Relaxed structures: P21/m HfTe3(001) on Cmcm TiSi2(021)

6 cells of HfTe3(001) on 5 of TiSi2(021), with [010] along [1-12]; the film is strained by −0.3% and −3.1% in the plane and +1.1% along its normal. The learned potential PET-MAD placed the film on the substrate, for up to three pairs of terminations. DFT then relaxed up to 6 Å on each side of the interface, with the rest of the substrate held and the rest of the film rigid, and the same atoms of each slab alone.

The interface (24 Hf, 80 Si, 72 Te and 40 Ti atoms), relaxed in r2SCAN+rVV10:
216
Lattice="-1.7612 7.6333 0 -15.8508 -7.6333 0 0 0 44.8" pbc="T T F"
Si -15.853 -4.981 6.926
Si -12.33 -4.981 6.926
Si -10.569 2.652 6.926
Si -7.047 2.652 6.926
Si -3.524 2.652 6.926
Si -15.851 -1.479 7.284
Si -12.329 -1.479 7.284
Si -8.806 -1.479 7.284
Si -5.284 -1.479 7.284
Si -3.522 6.154 7.284
Ti -14.091 -6.593 7.978
Ti -12.329 1.04 7.978
Ti -8.807 1.04 7.978
Ti -5.285 1.04 7.978
Ti -1.762 1.04 7.978
Ti -14.091 -3.353 8.203
Ti -10.568 -3.353 8.203
Ti -7.046 -3.353 8.203
Ti -5.285 4.281 8.203
Ti -1.762 4.281 8.203
Si -14.089 -0.765 8.803
Si -10.566 -0.765 8.803
Si -7.044 -0.765 8.803
Si -3.522 -0.765 8.803
Si -1.76 6.868 8.803
Si -15.852 -5.19 9.233
Si -12.329 -5.19 9.233
Si -10.568 2.443 9.233
Si -7.046 2.443 9.233
Si -3.523 2.443 9.233
Si -15.853 -2.956 10.03
Si -12.331 -2.956 10.03
Si -8.808 -2.956 10.03
Si -7.047 4.677 10.03
Si -3.525 4.677 10.03
Si -15.849 0.109 10.431
Si -12.326 0.109 10.431
Si -8.804 0.109 10.431
Si -5.282 0.109 10.431
Si -1.759 0.109 10.431
Ti -14.091 -4.967 11.102
Ti -10.568 -4.967 11.102
Ti -8.807 2.666 11.102
Ti -5.285 2.666 11.102
Ti -1.762 2.666 11.102
Ti -14.09 -1.66 11.368
Ti -10.567 -1.66 11.368
Ti -7.045 -1.66 11.368
Ti -3.523 -1.66 11.368
Ti -1.762 5.973 11.368
Si -15.851 -6.731 11.987
Si -14.09 0.902 11.987
Si -10.567 0.902 11.987
Si -7.045 0.902 11.987
Si -3.522 0.902 11.987
Si -15.851 -3.608 12.354
Si -12.328 -3.608 12.354
Si -8.806 -3.608 12.354
Si -7.045 4.025 12.354
Si -3.522 4.025 12.354
Si -15.851 -1.382 13.193
Si -12.328 -1.382 13.193
Si -8.806 -1.382 13.193
Si -5.284 -1.382 13.193
Si -3.522 6.251 13.193
Si -14.086 -5.872 13.586
Si -12.327 1.761 13.591
Si -8.812 1.755 13.592
Si -5.3 1.753 13.584
Si -1.769 1.754 13.578
Ti -14.09 -3.297 14.215
Ti -10.566 -3.31 14.216
Ti -7.049 -3.316 14.207
Ti -5.293 4.327 14.198
Ti -1.768 4.334 14.195
Ti -14.083 -0.019 14.475
Ti -10.557 -0.022 14.482
Ti -7.049 -0.026 14.488
Ti -3.536 -0.024 14.478
Ti -1.759 7.609 14.467
Si -15.848 -5.053 15.145
Si -3.525 2.573 15.139
Si -12.322 -5.053 15.181
Si -10.569 2.573 15.176
Si -7.047 2.572 15.171
Si -15.861 -1.958 15.507
Si -12.32 -1.963 15.515
Si -8.795 -1.976 15.538
Si -5.303 -1.997 15.542
Si -3.542 5.643 15.517
Si -5.298 0.245 16.325
Si -15.855 0.28 16.279
Si -12.32 0.272 16.3
Si -1.769 0.259 16.279
Si -8.802 0.255 16.355
Si -8.809 3.425 16.835
Si -5.279 3.432 16.814
Si -1.78 3.431 16.811
Si -14.092 -4.204 16.86
Si -10.559 -4.214 16.872
Ti -14.106 -1.558 17.3
Ti -3.529 -1.583 17.331
Ti -1.782 6.06 17.285
Ti -10.577 -1.593 17.354
Ti -7.051 -1.59 17.425
Ti -15.859 -6.011 17.542
Ti -14.111 1.594 17.648
Ti -3.498 1.625 17.575
Ti -10.591 1.596 17.699
Ti -7.028 1.636 17.675
Si -15.865 -3.328 18.226
Si -7 4.231 18.241
Si -8.79 -3.458 18.322
Si -12.349 -3.422 18.311
Si -3.494 4.251 18.254
Si -12.357 -0.087 18.579
Si -8.819 -0.079 18.641
Si -15.925 -0.017 18.605
Si -5.235 0.01 18.648
Si -1.736 0.046 18.621
Te -15.524 -3.723 20.979
Te -10.798 1.566 21.031
Te -7.972 2.151 21.007
Te -12.711 -2.976 21.095
Te -9.978 -2.28 21.064
Te -7.143 -1.69 21.075
Te -13.605 0.959 21.113
Te -4.382 -1.047 21.154
Te -5.234 2.8 21.179
Te -2.44 3.334 21.17
Te -1.558 -0.49 21.251
Te -16.348 0.094 21.301
Hf -10.857 -4.505 22.8
Hf -11.76 -0.676 22.779
Hf -6.218 0.561 22.805
Hf -7.086 4.332 22.822
Hf -0.614 1.771 22.855
Hf -1.475 5.501 22.862
Te -8.988 -0.087 23.944
Te -9.853 3.714 23.947
Te -13.669 -5.183 23.96
Te -14.532 -1.416 23.954
Te -3.408 1.165 23.983
Te -4.289 4.978 23.985
Te -11.327 -2.613 24.959
Te -5.754 -1.366 24.965
Te -12.208 1.191 24.958
Te -6.644 2.44 24.983
Te -1.031 3.663 25.018
Te -1.929 7.481 24.985
Hf -14.113 -3.288 26.163
Hf -8.536 -2.015 26.163
Hf -2.959 -0.743 26.163
Hf -14.994 0.529 26.163
Hf -9.417 1.801 26.163
Hf -3.84 3.074 26.163
Te -15.058 -5.472 27.826
Te -9.481 -4.2 27.826
Te -15.939 -1.655 27.826
Te -10.361 -0.383 27.826
Te -4.784 0.889 27.826
Te -5.665 4.706 27.826
Te -12.305 -4.928 27.863
Te -13.185 -1.112 27.863
Te -7.608 0.161 27.863
Te -2.031 1.433 27.863
Te -8.489 3.977 27.863
Te -2.912 5.249 27.863
Te -11.345 -2.63 31.247
Te -5.768 -1.357 31.247
Te -0.191 -0.085 31.247
Te -12.226 1.187 31.247
Te -6.649 2.459 31.247
Te -1.072 3.731 31.247
Te -14.181 -3.328 31.3
Te -8.604 -2.056 31.3
Te -3.027 -0.784 31.3
Te -15.062 0.488 31.3
Te -9.485 1.761 31.3
Te -3.908 3.033 31.3
Hf -15.127 -5.523 32.954
Hf -9.55 -4.251 32.954
Hf -16.008 -1.706 32.954
Hf -10.431 -0.434 32.954
Hf -4.854 0.838 32.954
Hf -5.734 4.655 32.954
Te -12.336 -4.891 34.142
Te -13.217 -1.074 34.142
Te -7.64 0.198 34.142
Te -2.062 1.47 34.142
Te -8.52 4.015 34.142
Te -2.943 5.287 34.142
Te -15.571 -3.616 35.149
Te -9.994 -2.344 35.149
Te -4.417 -1.072 35.149
Te -16.452 0.2 35.149
Te -10.875 1.472 35.149
Te -5.298 2.745 35.149
Hf -12.775 -2.982 36.339
Hf -7.198 -1.71 36.339
Hf -1.621 -0.438 36.339
Hf -13.655 0.835 36.339
Hf -8.078 2.107 36.339
Hf -2.501 3.379 36.339
Te -13.71 -5.203 38.005
Te -10.958 -4.578 38.011
Te -14.591 -1.386 38.005
Te -11.839 -0.762 38.011
Te -9.014 -0.114 38.005
Te -6.262 0.511 38.011
Te -3.437 1.158 38.005
Te -0.684 1.783 38.011
Te -9.895 3.703 38.005
Te -7.142 4.327 38.011
Te -4.317 4.975 38.005
Te -1.565 5.6 38.011

The strained slab of P21/m HfTe3(001) alone (24 Hf and 72 Te atoms), relaxed in r2SCAN+rVV10:
96
Lattice="-1.7612 7.6333 0 -15.8508 -7.6333 0 0 0 30.24" pbc="T T F"
Te -12.72 -2.965 6.647
Te -7.143 -1.693 6.647
Te -1.566 -0.421 6.647
Te -13.6 0.852 6.646
Te -8.024 2.124 6.647
Te -2.446 3.396 6.647
Te -15.564 -3.614 6.656
Te -9.987 -2.342 6.655
Te -4.41 -1.07 6.656
Te -16.444 0.203 6.656
Te -10.868 1.475 6.655
Te -5.291 2.747 6.656
Hf -10.916 -4.562 8.34
Hf -11.797 -0.745 8.34
Hf -6.22 0.527 8.34
Hf -0.642 1.799 8.34
Hf -7.1 4.343 8.34
Hf -1.523 5.615 8.34
Te -13.703 -5.198 9.537
Te -14.583 -1.381 9.537
Te -9.007 -0.109 9.537
Te -3.43 1.163 9.537
Te -9.887 3.708 9.537
Te -4.31 4.98 9.537
Te -11.357 -2.654 10.531
Te -5.78 -1.382 10.531
Te -12.238 1.163 10.531
Te -6.661 2.435 10.531
Te -1.084 3.707 10.531
Te -1.964 7.524 10.531
Hf -14.145 -3.288 11.726
Hf -8.568 -2.016 11.726
Hf -2.991 -0.744 11.726
Hf -15.026 0.529 11.726
Hf -9.449 1.801 11.726
Hf -3.872 3.073 11.726
Te -15.09 -5.472 13.389
Te -12.336 -4.929 13.426
Te -9.513 -4.2 13.389
Te -15.971 -1.656 13.389
Te -13.217 -1.112 13.426
Te -10.393 -0.383 13.389
Te -7.64 0.16 13.426
Te -4.816 0.889 13.389
Te -2.063 1.432 13.426
Te -8.521 3.977 13.426
Te -5.697 4.705 13.389
Te -2.943 5.249 13.426
Te -11.377 -2.63 16.81
Te -5.8 -1.358 16.81
Te -0.223 -0.086 16.81
Te -12.258 1.187 16.81
Te -6.681 2.459 16.81
Te -1.104 3.731 16.81
Te -14.213 -3.329 16.863
Te -8.636 -2.056 16.863
Te -3.059 -0.784 16.863
Te -15.094 0.488 16.863
Te -9.517 1.76 16.863
Te -3.94 3.033 16.863
Hf -15.159 -5.523 18.517
Hf -9.582 -4.251 18.517
Hf -16.04 -1.707 18.517
Hf -10.463 -0.434 18.517
Hf -4.886 0.838 18.517
Hf -5.766 4.654 18.517
Te -12.368 -4.891 19.705
Te -13.249 -1.075 19.705
Te -7.672 0.197 19.705
Te -2.095 1.47 19.705
Te -8.552 4.014 19.705
Te -2.975 5.286 19.705
Te -15.603 -3.617 20.712
Te -10.026 -2.345 20.712
Te -4.449 -1.072 20.712
Te -16.484 0.2 20.712
Te -10.907 1.472 20.712
Te -5.33 2.744 20.712
Hf -12.807 -2.982 21.902
Hf -7.23 -1.71 21.902
Hf -1.653 -0.438 21.902
Hf -13.688 0.834 21.902
Hf -8.11 2.107 21.902
Hf -2.533 3.379 21.902
Te -13.742 -5.203 23.568
Te -10.99 -4.579 23.574
Te -8.165 -3.931 23.568
Te -14.623 -1.386 23.568
Te -11.871 -0.762 23.574
Te -9.046 -0.114 23.568
Te -6.293 0.51 23.574
Te -3.469 1.158 23.568
Te -0.716 1.782 23.574
Te -7.174 4.327 23.574
Te -4.349 4.975 23.568
Te -1.597 5.599 23.574
